Relaxed structures from a DFT study of interstitial O in a stack of amorphous HfO2 between TaN(001) electrodes

They can include metastable forms and reference structures, such as a clean host or a free molecule. Learned potentials proposed many of the starting structures, and made any amorphous part.

A periodic cell (Hf57N65O115Ta65), relaxed in r2SCAN:
302
Lattice="11.2093 0 0 0 11.2093 0 0.0931 0.4669 27.5963" pbc="T T T"
Ta 1.032 9.415 0.031
Ta 3.126 0.772 0.121
Ta 7.134 1.56 0.122
N 2.511 2.891 0.135
Ta 4.766 3.17 0.132
Ta 10.617 6.987 0.063
Ta 8.309 8.558 0.073
Ta 9.865 10.946 0.08
N 0.777 0.327 0.22
N 9.377 1.972 0.238
Ta 9.085 4.129 0.216
Ta 1.934 5.035 0.215
Ta 6.276 5.839 0.208
N 8.49 6.358 0.19
N 5.913 8.056 0.172
Ta 5.467 10.399 0.214
N 7.66 10.651 0.168
Ta 0.286 2.55 0.281
Ta 3.681 7.512 0.262
N 3.324 9.782 0.256
Ta 6.701 3.578 2.135
Ta 1.723 7.108 2.137
N 8.071 8.566 2.114
Ta 10.272 8.94 2.141
Ta 5.07 1.145 2.199
Ta 11.039 4.509 2.204
Ta 4.219 5.564 2.179
N 10.758 6.725 2.227
N 1.239 9.226 2.194
N 2.832 0.766 2.263
Ta 2.609 2.855 2.28
N 6.438 5.773 2.338
N 5.4 10.12 2.347
N 9.71 11.116 2.288
Ta 9.482 2.13 2.425
N 0.481 2.348 2.412
N 4.615 3.361 2.436
N 8.786 4.24 2.367
N 2.032 4.939 2.428
Ta 8.546 6.451 2.399
Ta 5.972 7.975 2.417
Ta 3.248 9.888 2.407
Ta 7.525 10.641 2.371
Ta 0.712 0.148 2.457
N 7.297 1.546 2.453
N 3.81 7.738 2.463
Ta 8.006 8.416 4.318
Ta 2.786 0.605 4.436
N 4.91 1.098 4.359
N 6.787 3.75 4.448
N 4.294 5.322 4.42
Ta 6.33 6.008 4.431
Ta 10.465 6.757 4.396
N 1.513 7.257 4.409
N 9.221 1.838 4.541
Ta 0.127 2.567 4.502
Ta 8.992 4.069 4.536
N 11.134 4.703 4.532
N 10.185 8.868 4.504
Ta 1.143 9.455 4.478
Ta 5.59 10.263 4.512
Ta 9.922 10.991 4.479
N 2.445 2.875 4.588
Ta 2.153 5.188 4.552
Ta 3.741 7.478 4.597
N 3.378 9.687 4.608
N 0.703 0.469 4.672
Ta 7.069 1.527 4.68
Ta 4.675 3.187 4.69
N 8.419 6.247 4.705
N 5.826 8.112 4.718
N 7.747 10.605 4.656
N 8.058 8.432 6.369
N 3.01 0.775 6.606
Ta 5.126 1.234 6.638
N 1.923 4.881 6.627
N 0.987 9.179 6.595
Ta 9.322 2.139 6.664
N 0.288 2.347 6.663
Ta 6.781 3.592 6.745
N 8.798 4.328 6.694
Ta 4.045 5.601 6.677
N 6.288 5.824 6.683
N 10.639 6.746 6.651
Ta 1.636 7.075 6.7
N 3.729 7.787 6.744
N 5.417 10.255 6.711
N 9.807 11.097 6.705
Ta 0.852 0.211 6.833
N 7.331 1.351 6.793
N 4.545 3.447 6.785
Ta 3.115 9.854 6.772
Ta 2.417 2.798 6.918
Ta 10.98 4.541 6.903
Ta 5.979 8.067 6.881
Ta 8.429 6.464 7.029
Ta 10.057 8.886 6.997
Ta 7.638 10.41 7.045
Ta 2.803 0.786 8.837
N 9.31 1.988 8.849
Ta 2.004 5.183 8.791
N 1.617 7.267 8.828
Ta 1.069 9.356 8.796
N 4.994 1.082 8.869
Ta 7.059 1.727 8.87
Ta 0.24 2.55 8.861
Ta 4.692 3.265 8.87
N 6.805 3.851 8.915
Ta 9.017 4.139 8.938
N 4.152 5.471 8.893
Ta 6.271 6.006 8.899
Ta 10.566 6.818 8.913
Ta 3.96 7.662 8.879
Ta 5.489 10.05 8.91
Ta 9.882 11.055 8.887
N 0.699 0.396 9.043
N 3.253 9.786 8.988
N 2.459 2.986 9.167
N 11.13 4.724 9.192
N 7.633 10.725 9.187
N 8.451 6.288 9.278
Ta 8.045 8.491 9.251
N 10.171 8.923 9.306
N 5.987 8.056 9.7
O 1.149 9.318 10.841
O 6.857 1.47 10.889
O 1.988 5.19 10.916
O 3.054 0.813 10.97
O 0.296 2.583 10.988
O 9.154 4.156 10.973
O 6.382 5.767 11.021
O 3.685 7.73 10.981
O 5.059 10.197 11.016
O 9.752 11.272 11.03
O 4.633 3.144 11.072
O 10.507 6.836 11.075
Hf 7.801 10.842 11.318
Hf 2.424 3.013 11.381
Hf 8.389 5.996 11.487
Hf 10.501 8.98 11.548
Hf 3.021 9.781 11.456
Hf 11.144 4.696 11.64
Hf 5.032 1.065 11.761
Hf 5.735 7.658 11.754
Hf 10.823 1.329 12.538
Hf 2.77 6.403 12.459
Hf 5.337 4.22 12.839
O 4.71 6.162 12.792
O 11.251 10.551 12.802
O 6.416 11.2 12.806
O 7.51 7.332 12.858
O 2.438 8.354 12.942
O 3.163 4.277 13.045
O 1.753 1.873 13.066
O 7.301 4.277 13.128
O 9.641 5.476 13.097
O 8.911 1.688 13.242
O 0.963 5.747 13.283
O 8.639 10.023 13.3
O 3.362 10.724 13.251
O 10.801 3.337 13.431
O 4.923 2.218 13.473
O 10.572 8.18 13.495
O 5.292 8.594 13.612
Hf 8.899 3.704 14.128
Hf 1.524 3.776 14.109
Hf 7.582 0.477 14.315
Hf 7.262 8.432 14.514
Hf 10.768 6.494 14.6
Hf 3.509 8.87 14.566
Hf 10.449 9.955 14.581
Hf 2.312 0.651 14.693
O 0.097 0.914 14.653
O 5.278 4.34 15.018
O 3.024 6.932 15.008
O 1.623 9.907 15.07
O 6.941 2.062 15.303
O 6.534 10.157 15.323
O 2.751 2.695 15.403
O 4.162 0.445 15.567
O 9.332 5.315 15.558
Hf 4.822 2.412 15.674
O 0.756 5.022 15.71
O 8.997 8.698 15.708
O 9.025 11.339 15.678
O 6.664 7.078 15.772
O 9.354 2.768 16.016
O 0.55 7.603 16.015
Hf 5.958 5.469 16.528
Hf 10.791 1.246 16.563
O 10.881 10.314 16.641
Hf 2.154 6.202 16.684
O 3.582 9.293 16.669
O 1.642 0.837 16.871
Hf 1.313 9.241 17.035
Hf 5.393 10.55 16.997
O 4.101 5.703 17.184
O 5.687 1.381 17.276
Hf 7.737 1.805 17.298
O 0.338 3.043 17.263
O 6.955 3.841 17.279
Hf 10.1 4.483 17.251
Hf 9.006 9.786 17.474
O 7.318 10.861 17.722
O 4.079 3.066 17.882
O 2.195 7.628 18.047
O 9.463 0.699 18.065
Hf 2.049 2.428 18.093
O 5.573 8.802 18.252
O 8.72 5.57 18.392
O 11.189 5.874 18.436
O 2.207 4.678 18.544
O 10.769 8.687 18.524
O 9.174 3.134 18.565
O 6.132 5.78 18.75
O 8.185 8.322 18.696
O 4.354 10.999 18.739
Hf 3.661 8.936 18.919
O 1.875 10.009 18.879
Hf 4.183 5.012 19.191
Hf 4.933 1.618 19.285
O 6.991 2.16 19.263
Hf 7.453 4.226 19.312
O 0.492 1.641 19.421
Hf 9.657 7.08 19.373
O 4.096 7.062 19.637
Hf 6.42 7.69 19.715
Hf 9.645 1.565 19.939
O 2.945 1.979 19.904
Hf 1.18 5.561 20.113
Hf 0.599 9.499 20.294
O 10.21 10.756 20.284
O 5.326 3.78 20.475
O 7.989 6.634 20.772
O 0.646 3.847 20.942
O 1.499 7.578 20.904
O 8.422 3.459 20.998
O 3.088 5.255 21.036
O 10.529 5.929 20.994
O 10.141 8.438 21.025
O 4.107 9.209 20.985
O 8.194 0.666 21.083
O 5.451 0.862 21.106
O 6.981 9.307 21.082
Hf 1.374 1.683 21.265
O 5.613 6.963 21.479
Hf 8.819 9.992 21.594
O 1.509 10.816 21.601
O 10.525 1.909 21.798
Hf 3.555 7.318 21.811
Hf 6.989 1.991 22.019
Hf 10.086 4.098 22.056
Hf 5.417 10.323 22.201
O 2.669 2.625 22.496
Hf 4.107 4.048 22.52
Hf 7.189 6.958 22.692
Hf 10.667 7.269 22.685
O 8.822 8.295 23.163
O 9.514 10.937 23.225
O 5.528 2.753 23.28
O 4.15 6.022 23.305
O 2.717 8.484 23.313
O 6.661 11.586 23.298
O 8.534 2.777 23.447
O 6.929 5.167 23.393
O 9.686 5.634 23.386
O 3.982 11.048 23.449
O 5.969 8.599 23.48
O 11.211 3.523 23.636
O 0.985 6.322 23.572
O 0.924 0.972 23.737
O 0.176 8.955 23.692
Hf 2.086 10.412 23.652
Hf 10.105 1.541 23.953
O 3.253 4.041 24.356
Hf 1.954 2.579 24.557
Hf 9.656 9.59 24.82
Hf 5.305 1.177 24.893
Hf 7.289 3.995 25.019
Hf 11.04 5.099 25.099
Hf 1.662 7.736 25.058
Hf 4.172 5.654 25.351
O 3.168 1.341 25.497
Hf 5.868 8.565 25.484
O 7.182 2.053 25.583
O 10.827 7.138 25.569
O 7.911 8.981 25.641
O 1.71 9.805 25.551
O 9.862 11.63 25.596
O 5.304 3.994 25.667
O 9.137 4.556 25.727
O 2.029 5.735 25.735
O 6.209 6.518 25.671
O 3.844 7.811 25.66
O 5.518 10.55 25.731
O 0.508 3.12 25.848
N 10.406 9.426 26.748
N 5.191 1.622 26.973
N 7.047 4.246 27.511
N 11.169 5.225 27.519
N 1.655 7.741 27.463
N 4.22 5.764 27.553

A periodic cell (Hf57N65O115Ta65), relaxed in r2SCAN:
302
Lattice="11.2093 0 0 0 11.2093 0 0.0931 0.4669 27.5963" pbc="T T T"
N 9.419 2.014 0.134
Ta 4.837 3.272 0.145
N 8.475 6.389 0.139
Ta 10.604 6.987 0.114
N 5.898 8.07 0.093
Ta 1.045 9.396 0.098
Ta 9.862 10.946 0.136
N 0.797 0.357 0.184
Ta 3.077 0.742 0.168
Ta 7.299 1.695 0.151
N 2.535 2.9 0.243
Ta 9.022 4.22 0.206
Ta 1.914 5.067 0.232
Ta 6.324 5.856 0.164
Ta 3.721 7.545 0.227
Ta 8.279 8.6 0.17
Ta 5.395 10.311 0.208
N 7.64 10.713 0.177
Ta 0.286 2.547 0.294
N 3.297 9.767 0.255
Ta 4.991 1.178 2.124
Ta 6.73 3.699 2.115
Ta 4.226 5.593 2.142
Ta 1.615 7.081 2.1
N 9.739 0.238 2.235
Ta 11.056 4.523 2.218
N 7.661 8.472 2.16
Ta 0.611 0.095 2.347
N 2.756 0.714 2.298
Ta 2.636 2.829 2.341
N 6.44 5.916 2.341
Ta 8.602 6.575 2.303
Ta 5.677 8.003 2.26
Ta 10.358 8.866 2.333
N 1.299 9.233 2.272
N 5.596 10.265 2.309
Ta 7.862 10.557 2.315
N 7.224 1.544 2.377
N 0.444 2.343 2.413
Ta 9.407 2.266 2.359
N 4.637 3.388 2.423
N 8.794 4.425 2.374
N 2.064 4.934 2.449
N 10.747 6.69 2.365
N 3.56 7.677 2.484
Ta 3.368 9.861 2.462
N 4.23 5.335 4.344
Ta 8.205 8.523 4.266
N 5.058 1.157 4.38
N 6.795 3.79 4.369
N 1.562 7.196 4.433
Ta 5.377 10.197 4.442
Ta 9.809 10.906 4.359
Ta 2.929 0.619 4.457
N 9.299 1.834 4.512
Ta 0.145 2.554 4.483
Ta 8.985 4.099 4.511
Ta 6.255 5.972 4.491
Ta 1.201 9.458 4.506
N 0.717 0.409 4.556
N 2.428 2.851 4.609
N 11.13 4.679 4.558
Ta 2.144 5.107 4.61
N 8.437 6.305 4.594
Ta 10.551 6.779 4.57
Ta 3.766 7.471 4.639
N 5.927 8.116 4.551
N 7.6 10.643 4.558
Ta 7.175 1.602 4.672
Ta 4.688 3.255 4.711
N 10.317 8.854 4.706
N 3.329 9.623 4.686
N 8.071 8.458 6.319
N 2.997 0.817 6.618
N 0.238 2.305 6.624
N 1.045 9.166 6.627
Ta 5.127 1.286 6.67
Ta 9.284 2.142 6.676
Ta 6.74 3.621 6.667
N 8.778 4.342 6.658
N 1.909 4.878 6.688
Ta 4.059 5.585 6.65
N 6.296 5.806 6.662
N 10.675 6.707 6.713
Ta 1.687 7.068 6.702
N 5.425 10.264 6.684
N 9.79 11.08 6.652
Ta 0.845 0.182 6.756
N 7.308 1.327 6.784
N 4.466 3.445 6.82
N 3.761 7.811 6.773
Ta 5.986 8.067 6.802
Ta 3.136 9.903 6.836
Ta 10.966 4.488 6.917
Ta 2.338 2.795 6.951
Ta 8.427 6.484 6.989
Ta 10.089 8.875 6.99
Ta 7.648 10.402 7.025
Ta 2.811 0.783 8.842
N 9.323 1.974 8.845
Ta 2.013 5.189 8.812
Ta 1.041 9.308 8.819
N 4.988 1.053 8.89
Ta 7.057 1.718 8.864
Ta 0.285 2.522 8.854
Ta 4.733 3.24 8.864
N 6.818 3.843 8.856
Ta 9.038 4.119 8.903
N 4.17 5.483 8.857
Ta 6.311 6.031 8.87
Ta 10.607 6.861 8.91
N 1.657 7.264 8.861
Ta 3.998 7.663 8.882
Ta 5.498 10.04 8.895
Ta 9.861 11.064 8.855
N 0.7 0.347 8.982
N 3.24 9.773 9.006
N 2.499 2.993 9.175
N 11.147 4.728 9.19
N 8.496 6.284 9.225
Ta 8.043 8.489 9.231
N 7.627 10.725 9.168
N 10.137 8.955 9.346
N 5.995 8.059 9.719
O 6.87 1.469 10.878
O 2.01 5.185 10.927
O 1.145 9.322 10.861
O 3.049 0.807 10.975
O 0.311 2.563 10.982
O 9.16 4.164 10.955
O 6.426 5.768 10.991
O 3.705 7.722 10.986
O 5.071 10.209 11.005
O 9.748 11.261 11.024
O 4.649 3.138 11.086
O 10.523 6.845 11.069
Hf 7.794 10.836 11.306
Hf 2.433 3.004 11.383
Hf 3.035 9.77 11.447
Hf 8.423 6.016 11.455
Hf 11.151 4.688 11.624
Hf 10.496 8.996 11.562
Hf 5.034 1.062 11.747
Hf 5.758 7.633 11.755
Hf 10.819 1.327 12.535
Hf 2.785 6.394 12.472
O 4.729 6.133 12.777
O 11.244 10.555 12.814
O 6.419 11.204 12.799
Hf 5.336 4.19 12.858
O 7.529 7.313 12.865
O 2.446 8.347 12.94
O 1.753 1.865 13.069
O 7.293 4.238 13.147
O 3.163 4.266 13.06
O 9.643 5.471 13.086
O 8.911 1.681 13.25
O 0.966 5.737 13.278
O 8.636 10.014 13.299
O 3.362 10.711 13.252
O 10.803 3.331 13.419
O 4.912 2.196 13.484
O 10.57 8.178 13.505
O 5.298 8.576 13.609
Hf 8.905 3.701 14.124
Hf 1.521 3.766 14.11
Hf 7.579 0.467 14.316
Hf 7.263 8.418 14.516
Hf 10.772 6.484 14.591
Hf 3.514 8.873 14.559
Hf 10.444 9.953 14.591
Hf 2.305 0.644 14.693
O 0.095 0.917 14.662
O 5.27 4.325 15.036
O 3.031 6.924 14.996
O 1.617 9.903 15.07
O 6.927 2.037 15.319
O 6.526 10.145 15.324
O 2.743 2.685 15.413
O 4.153 0.431 15.576
O 9.337 5.31 15.556
Hf 4.814 2.398 15.681
O 0.763 5.018 15.71
O 8.991 8.697 15.716
O 9.023 11.332 15.681
O 6.664 7.064 15.775
O 9.34 2.764 16.024
O 0.552 7.597 16.012
Hf 5.954 5.46 16.538
Hf 10.783 1.242 16.57
Hf 2.158 6.202 16.674
O 3.573 9.284 16.671
O 10.878 10.31 16.652
O 1.634 0.834 16.882
Hf 1.311 9.234 17.032
Hf 5.386 10.542 17
O 4.098 5.701 17.192
O 5.675 1.375 17.293
Hf 7.728 1.797 17.306
O 0.328 3.043 17.267
O 6.943 3.828 17.297
Hf 10.088 4.478 17.258
Hf 9 9.781 17.481
O 7.31 10.855 17.724
O 4.071 3.065 17.896
O 2.186 7.621 18.048
O 9.451 0.699 18.073
Hf 2.038 2.427 18.096
O 5.56 8.8 18.257
O 8.703 5.567 18.395
O 11.171 5.865 18.448
O 10.755 8.677 18.529
O 9.165 3.132 18.581
O 2.196 4.676 18.552
O 8.173 8.319 18.7
O 4.343 10.993 18.746
O 6.123 5.776 18.763
Hf 3.647 8.933 18.927
O 1.86 10.002 18.882
Hf 4.174 5.01 19.197
Hf 4.92 1.61 19.291
O 6.991 2.144 19.29
Hf 7.446 4.222 19.322
O 0.469 1.648 19.43
Hf 9.641 7.073 19.381
O 4.083 7.061 19.643
Hf 6.41 7.699 19.722
O 2.93 1.972 19.908
Hf 9.62 1.551 19.956
Hf 1.165 5.557 20.12
Hf 0.571 9.494 20.287
O 10.168 10.744 20.282
O 5.323 3.772 20.49
O 7.978 6.647 20.782
O 1.479 7.572 20.907
O 8.409 3.46 21.019
O 0.644 3.844 20.972
O 3.077 5.252 21.04
O 10.515 5.918 21.002
O 10.125 8.431 21.032
O 4.085 9.215 20.996
O 5.434 0.87 21.12
O 6.962 9.321 21.095
O 8.181 0.67 21.152
Hf 1.362 1.689 21.267
O 5.601 6.982 21.484
Hf 8.8 9.975 21.62
O 1.458 10.82 21.6
O 10.516 1.892 21.814
Hf 3.544 7.315 21.816
Hf 6.959 2.021 22.005
Hf 10.082 4.088 22.083
Hf 5.365 10.342 22.236
O 2.662 2.608 22.511
Hf 4.085 4.049 22.523
Hf 7.174 6.979 22.695
Hf 10.658 7.263 22.69
O 8.816 8.284 23.183
O 5.521 2.782 23.298
O 4.159 6.019 23.303
O 2.708 8.46 23.319
O 9.483 10.905 23.264
O 6.577 0.435 23.356
O 6.943 5.166 23.352
O 9.69 5.63 23.396
O 8.508 2.77 23.477
O 5.965 8.637 23.474
O 3.912 11.046 23.451
O 0.97 6.317 23.594
Hf 2.034 10.375 23.634
O 11.177 3.495 23.677
O 0.173 8.954 23.688
O 0.923 0.957 23.795
Hf 10.088 1.509 23.962
O 3.22 4.062 24.35
Hf 1.987 2.548 24.584
Hf 9.681 9.568 24.884
Hf 5.386 1.256 24.952
Hf 7.306 4.038 24.979
Hf 11.064 5.111 25.108
Hf 1.655 7.746 25.089
Hf 4.162 5.651 25.352
Hf 5.884 8.586 25.482
O 3.307 1.441 25.583
O 7.159 2.076 25.625
O 5.295 3.953 25.648
O 6.214 6.513 25.611
O 10.827 7.182 25.598
O 1.681 9.815 25.561
O 9.873 11.614 25.614
O 9.138 4.587 25.71
O 2.027 5.748 25.745
O 3.857 7.827 25.651
O 7.923 9.011 25.684
O 5.522 10.611 25.731
O 0.612 3.191 25.877
N 10.37 9.434 26.862
N 5.286 1.659 27.42
N 7.053 4.296 27.432
N 1.675 7.758 27.443
N 11.137 5.239 27.527
N 4.212 5.796 27.541
